Relaxed structures: C2/c Cu6Sn5(100) on Pnma TiSi(110)

1 cell of Cu6Sn5(100) on 2 of TiSi(110), with [010] along [1-10]; the film is strained by +2.9% and +1.6% in the plane and −1.6% along its normal. The learned potential PET-MAD placed the film on the substrate, for up to three pairs of terminations. DFT then relaxed up to 6 Å on each side of the interface, with the rest of the substrate held and the rest of the film rigid, and the same atoms of each slab alone.

The interface (36 Cu, 32 Si, 30 Sn and 32 Ti atoms), relaxed in r2SCAN+rVV10:
130
Lattice="0 7.4433 0 -9.9762 0 0 0 0 40.96" pbc="T T F"
Si -8.141 0.611 6.528
Si -3.153 0.611 6.528
Ti -5.627 0.014 7.145
Ti -0.639 0.014 7.145
Ti -9.374 2.746 7.646
Ti -4.386 2.746 7.646
Si -6.843 2.145 7.728
Si -1.855 2.145 7.728
Si -9.343 5.261 7.999
Si -4.355 5.261 7.999
Ti -6.884 4.509 8.657
Ti -1.896 4.509 8.657
Ti -8.123 7.362 9.056
Ti -3.135 7.362 9.056
Si -5.708 6.593 9.475
Si -0.72 6.593 9.475
Si -8.161 2.371 9.78
Si -3.172 2.371 9.78
Ti -5.616 1.622 10.153
Ti -0.628 1.622 10.153
Ti -9.331 4.509 10.595
Ti -4.343 4.509 10.595
Si -6.744 3.751 11.061
Si -1.756 3.751 11.061
Si -9.251 6.955 11.328
Si -4.263 6.955 11.328
Ti -6.847 6.202 11.748
Ti -1.859 6.202 11.748
Ti -8.121 1.627 12.2
Ti -3.133 1.627 12.2
Si -5.71 0.879 12.617
Si -0.722 0.879 12.617
Si -8.204 4.101 12.896
Si -3.216 4.101 12.896
Ti -5.627 3.353 13.313
Ti -0.639 3.353 13.313
Ti -9.338 6.232 13.796
Ti -4.357 6.224 13.784
Si -6.774 5.473 14.22
Si -1.777 5.478 14.213
Si -9.246 1.249 14.485
Si -4.255 1.237 14.471
Ti -6.837 0.487 14.936
Ti -1.842 0.49 14.929
Ti -3.11 3.383 15.344
Ti -8.117 3.392 15.387
Si -5.679 2.641 15.712
Si -0.68 2.64 15.773
Si -3.235 5.85 16.056
Si -8.207 5.865 16.087
Ti -5.645 5.094 16.503
Ti -0.659 5.097 16.497
Ti -4.339 0.545 16.942
Ti -9.335 0.532 16.97
Si -6.785 7.192 17.506
Si -1.854 7.191 17.451
Si -4.314 2.997 17.616
Ti -6.903 2.313 17.827
Si -9.327 2.922 17.791
Ti -1.902 2.245 17.913
Ti -8.184 5.093 18.497
Ti -3.2 5.074 18.464
Si -5.731 4.385 18.973
Si -0.781 4.38 18.989
Cu -2.805 0.176 19.624
Cu -7.717 0.445 19.607
Sn -5.139 1.192 19.709
Sn -0.165 7.102 19.686
Cu -7.085 2.952 20.511
Sn -2.286 2.793 20.705
Cu -9.422 4.317 20.876
Cu -4.461 4.439 20.887
Cu -1.972 5.531 20.886
Sn -7.012 5.746 21.041
Cu -1.413 0.411 21.893
Cu -6.497 0.784 21.935
Sn -9.072 1.816 21.89
Sn -4.028 6.79 22.003
Cu -3.06 4.171 22.866
Cu -8.091 4.263 22.908
Sn -5.614 3.088 22.997
Sn -0.576 5.45 23.114
Sn -2.611 1.721 23.842
Sn -7.64 6.814 23.858
Cu -0.081 0.53 24.04
Cu -5.079 0.606 24.056
Sn -9.125 3.02 24.956
Cu -1.796 4.061 25.019
Cu -6.79 4.412 25.019
Sn -4.122 5.464 24.963
Cu -8.644 0.517 26.095
Cu -3.657 0.517 26.096
Cu -1.162 1.727 26.099
Sn -6.143 1.984 26.095
Sn -1.164 6.494 26.098
Cu -6.149 6.75 26.094
Sn -3.188 3.014 27.233
Cu -0.521 4.061 27.172
Cu -5.515 4.415 27.174
Sn -8.165 5.462 27.237
Cu -7.239 0.545 28.158
Cu -2.257 0.489 28.163
Sn -9.697 1.696 28.378
Sn -4.717 6.788 28.379
Sn -6.76 3.061 29.138
Sn -1.763 5.412 29.137
Cu -9.217 4.214 29.357
Cu -4.227 4.265 29.354
Cu -0.959 0.288 30.288
Cu -5.952 0.744 30.291
Sn -3.227 1.788 30.301
Sn -8.214 6.692 30.295
Sn -0.307 2.692 31.443
Cu -5.268 3.088 31.373
Cu -7.818 4.187 31.427
Cu -2.829 4.287 31.425
Cu -0.274 5.389 31.377
Sn -5.289 5.785 31.444
Cu -9.595 0.261 32.35
Cu -4.611 0.773 32.354
Sn -7.177 1.792 32.693
Sn -2.188 6.685 32.688
Cu -1.364 4.113 33.422
Cu -6.351 4.365 33.42
Sn -3.919 3.319 33.766
Sn -8.908 5.157 33.771
Cu -8.248 0.169 34.366
Cu -3.254 0.867 34.362
Sn -0.677 1.652 34.44
Sn -5.665 6.834 34.439

The strained slab of C2/c Cu6Sn5(100) alone (36 Cu and 30 Sn atoms), relaxed in r2SCAN+rVV10:
66
Lattice="0 7.4433 0 -9.9762 0 0 0 0 28" pbc="T T F"
Sn -5.134 1.492 6.618
Sn -0.147 6.909 6.616
Cu -2.764 0.408 6.973
Cu -7.753 0.548 6.973
Sn -2.067 2.85 7.605
Sn -7.057 5.55 7.605
Cu -6.96 2.912 7.841
Cu -4.643 4.056 7.841
Cu -9.632 4.343 7.842
Cu -1.971 5.487 7.841
Sn -9.14 1.81 8.822
Sn -4.152 6.589 8.821
Cu -1.387 0.339 8.954
Cu -6.376 0.618 8.954
Cu -8.071 4.223 9.81
Cu -3.084 4.178 9.812
Sn -5.564 2.952 10.111
Sn -0.576 5.449 10.111
Sn -2.642 1.693 10.772
Sn -7.632 6.707 10.773
Cu -5.042 0.438 11.031
Cu -0.056 0.517 11.034
Sn -9.137 2.981 11.922
Sn -4.135 5.425 11.928
Cu -1.808 4.023 11.984
Cu -6.802 4.373 11.985
Cu -8.656 0.478 13.061
Cu -3.67 0.478 13.061
Cu -1.175 1.689 13.065
Sn -6.155 1.945 13.061
Sn -1.177 6.455 13.064
Cu -6.162 6.711 13.06
Cu -0.534 4.022 14.138
Cu -5.528 4.376 14.14
Sn -3.201 2.976 14.199
Sn -8.177 5.423 14.203
Cu -2.269 0.45 15.129
Cu -7.251 0.507 15.124
Sn -9.71 1.657 15.344
Sn -4.73 6.75 15.345
Sn -6.773 3.022 16.104
Sn -1.776 5.373 16.103
Cu -9.23 4.175 16.322
Cu -4.239 4.226 16.32
Cu -0.972 0.249 17.253
Cu -5.965 0.706 17.257
Sn -3.239 1.749 17.266
Sn -8.227 6.653 17.261
Cu -5.281 3.049 18.339
Cu -0.287 5.35 18.342
Sn -0.319 2.653 18.409
Cu -7.831 4.149 18.393
Cu -2.842 4.249 18.391
Sn -5.302 5.746 18.409
Cu -9.608 0.222 19.316
Cu -4.623 0.734 19.319
Sn -7.19 1.753 19.659
Sn -2.2 6.646 19.654
Cu -1.377 4.074 20.387
Cu -6.364 4.327 20.386
Sn -3.932 3.281 20.732
Sn -8.92 5.118 20.737
Cu -8.261 0.13 21.332
Cu -3.266 0.828 21.327
Sn -0.69 1.614 21.406
Sn -5.678 6.796 21.404

The strained slab of C2/c Cu6Sn5(100) alone (36 Cu and 30 Sn atoms), relaxed in r2SCAN+rVV10:
66
Lattice="0 7.4433 0 -9.9762 0 0 0 0 28" pbc="T T F"
Sn -0.231 1.421 6.584
Sn -5.217 6.645 6.582
Cu -2.66 0.052 6.671
Cu -7.65 0.572 6.672
Sn -7.037 3.04 7.214
Sn -2.049 5.026 7.216
Cu -9.6 3.92 7.65
Cu -4.611 4.145 7.65
Sn -3.738 1.592 8.407
Sn -8.728 6.471 8.403
Cu -1.351 0.098 8.719
Cu -6.337 0.524 8.716
Sn -0.655 2.506 9.641
Cu -3.092 4.008 9.599
Cu -8.081 4.055 9.599
Sn -5.644 5.559 9.638
Cu -5.698 2.847 9.667
Cu -0.71 5.217 9.671
Cu -9.962 0.08 10.749
Cu -4.979 0.54 10.752
Sn -7.707 1.565 10.763
Sn -2.721 6.499 10.764
Cu -1.733 4.003 11.683
Cu -6.715 4.06 11.677
Sn -4.194 2.86 11.898
Sn -9.174 5.21 11.898
Sn -1.24 1.483 12.657
Sn -6.236 6.576 12.658
Cu -8.693 0.285 12.876
Cu -3.703 0.336 12.873
Sn -7.77 2.813 13.799
Sn -2.768 5.257 13.806
Cu -0.441 3.855 13.862
Cu -5.435 4.205 13.862
Cu -7.29 0.31 14.938
Cu -2.303 0.31 14.939
Cu -9.784 1.521 14.942
Sn -4.788 1.777 14.938
Sn -9.786 6.287 14.942
Cu -4.795 6.543 14.937
Cu -9.143 3.854 16.016
Cu -4.161 4.208 16.017
Sn -1.834 2.807 16.076
Sn -6.81 5.255 16.08
Cu -5.916 0.279 16.986
Cu -0.93 0.342 16.989
Sn -8.327 1.524 17.239
Sn -3.339 6.54 17.239
Sn -5.389 2.774 17.925
Sn -0.403 5.288 17.921
Cu -7.837 4.018 18.181
Cu -2.852 4.043 18.184
Cu -9.563 0.154 19.078
Cu -4.575 0.463 19.078
Sn -1.759 1.647 19.235
Sn -6.75 6.418 19.232
Cu -3.951 2.758 20.182
Cu -6.286 3.893 20.18
Cu -1.3 4.173 20.179
Cu -8.945 5.308 20.174
Sn -8.83 2.676 20.342
Sn -3.843 5.391 20.342
Cu -8.181 0.235 21.048
Cu -3.193 0.393 21.052
Sn -5.836 1.383 21.401
Sn -0.848 6.688 21.403

The interface (36 Cu, 32 Si, 30 Sn and 32 Ti atoms), relaxed in r2SCAN+rVV10:
130
Lattice="0 7.4433 0 -9.9762 0 0 0 0 40.96" pbc="T T F"
Ti -8.03 5.649 6.718
Ti -3.042 5.649 6.718
Si -5.536 4.837 6.789
Si -0.548 4.837 6.789
Si -8.194 0.673 7.013
Si -3.206 0.673 7.013
Ti -5.611 7.326 7.668
Ti -0.623 7.326 7.668
Ti -9.339 2.788 8.094
Ti -4.351 2.788 8.094
Si -6.794 2.088 8.264
Si -1.806 2.088 8.264
Si -9.294 5.229 8.777
Si -4.306 5.229 8.777
Ti -6.86 4.489 9.151
Ti -1.872 4.489 9.151
Ti -8.126 7.371 9.596
Ti -3.138 7.371 9.596
Si -5.734 6.614 10.059
Si -0.746 6.614 10.059
Si -8.173 2.362 10.293
Si -3.185 2.362 10.293
Ti -5.622 1.622 10.697
Ti -0.634 1.622 10.697
Ti -9.341 4.475 11.204
Ti -4.353 4.475 11.204
Si -6.762 3.738 11.6
Si -1.774 3.738 11.6
Si -9.254 6.939 11.87
Si -4.266 6.939 11.87
Ti -6.843 6.191 12.287
Ti -1.855 6.191 12.287
Ti -8.121 1.627 12.758
Ti -3.133 1.627 12.758
Si -5.702 0.879 13.17
Si -0.714 0.878 13.176
Si -8.204 4.083 13.472
Si -3.211 4.089 13.479
Ti -5.627 3.345 13.856
Ti -0.639 3.338 13.868
Ti -9.354 6.228 14.327
Ti -4.362 6.229 14.332
Si -6.769 5.472 14.735
Si -1.777 5.476 14.772
Si -9.249 1.242 15.044
Si -4.26 1.246 15.033
Ti -6.836 0.489 15.463
Ti -1.847 0.501 15.489
Ti -8.115 3.385 15.957
Ti -3.112 3.38 15.965
Si -5.687 2.639 16.294
Si -0.66 2.656 16.314
Si -8.198 5.904 16.566
Si -3.237 5.863 16.622
Ti -5.638 5.084 16.98
Ti -0.62 5.088 17.034
Ti -9.384 0.547 17.522
Ti -4.396 0.546 17.495
Si -6.762 7.151 18.008
Si -1.909 7.217 18.015
Si -4.383 2.966 18.276
Ti -6.895 2.195 18.405
Ti -1.913 2.251 18.376
Si -9.425 2.983 18.43
Cu -8.025 4.8 18.553
Cu -2.901 4.828 18.683
Sn -5.731 4.68 19.822
Sn -0.202 6.275 19.817
Cu -2.615 0.386 20.264
Cu -4.86 1.766 20.315
Cu -0.144 1.715 20.392
Sn -7.622 0.5 20.615
Cu -7.879 3.223 20.63
Sn -2.514 3.231 20.875
Cu -2.062 5.758 21.709
Sn -4.62 6.874 21.744
Cu -7.154 5.57 21.799
Sn -9.705 4.341 22.025
Cu -8.84 1.841 22.668
Cu -3.888 1.984 22.7
Sn -1.348 0.705 22.783
Sn -6.294 3.142 22.849
Sn -3.351 4.487 23.661
Sn -8.358 6.86 23.705
Cu -5.776 5.667 23.886
Cu -0.833 5.729 23.942
Sn -4.859 0.717 24.787
Cu -7.507 1.759 24.849
Cu -2.525 2.109 24.85
Sn -9.834 3.161 24.794
Sn -6.876 4.191 25.929
Cu -1.884 4.447 25.925
Cu -9.368 5.657 25.927
Cu -4.379 5.657 25.926
Cu -6.873 6.868 25.93
Sn -1.878 7.124 25.926
Cu -6.232 1.758 27.003
Cu -1.25 2.112 27.005
Sn -8.899 0.711 27.064
Sn -3.9 3.159 27.068
Cu -7.968 5.629 27.994
Cu -2.973 5.686 27.989
Sn -0.452 4.485 28.21
Sn -5.432 6.836 28.209
Sn -2.495 0.758 28.969
Sn -7.474 3.109 28.968
Cu -4.952 1.911 29.187
Cu -9.938 1.962 29.185
Sn -3.949 4.389 30.126
Cu -6.67 5.428 30.118
Cu -1.687 5.885 30.122
Sn -8.938 6.928 30.132
Cu -1.004 0.785 31.204
Cu -5.985 3.086 31.207
Sn -6.018 0.389 31.274
Cu -3.553 1.885 31.258
Cu -8.54 1.985 31.256
Sn -1.024 3.482 31.274
Cu -5.33 5.401 32.181
Cu -0.346 5.913 32.184
Sn -7.899 4.382 32.519
Sn -2.912 6.932 32.524
Cu -7.075 1.81 33.253
Cu -2.086 2.062 33.251
Sn -9.63 1.016 33.597
Sn -4.643 2.854 33.602
Cu -3.983 5.309 34.197
Cu -8.965 6.007 34.193
Sn -1.4 4.532 34.27
Sn -6.388 6.793 34.271
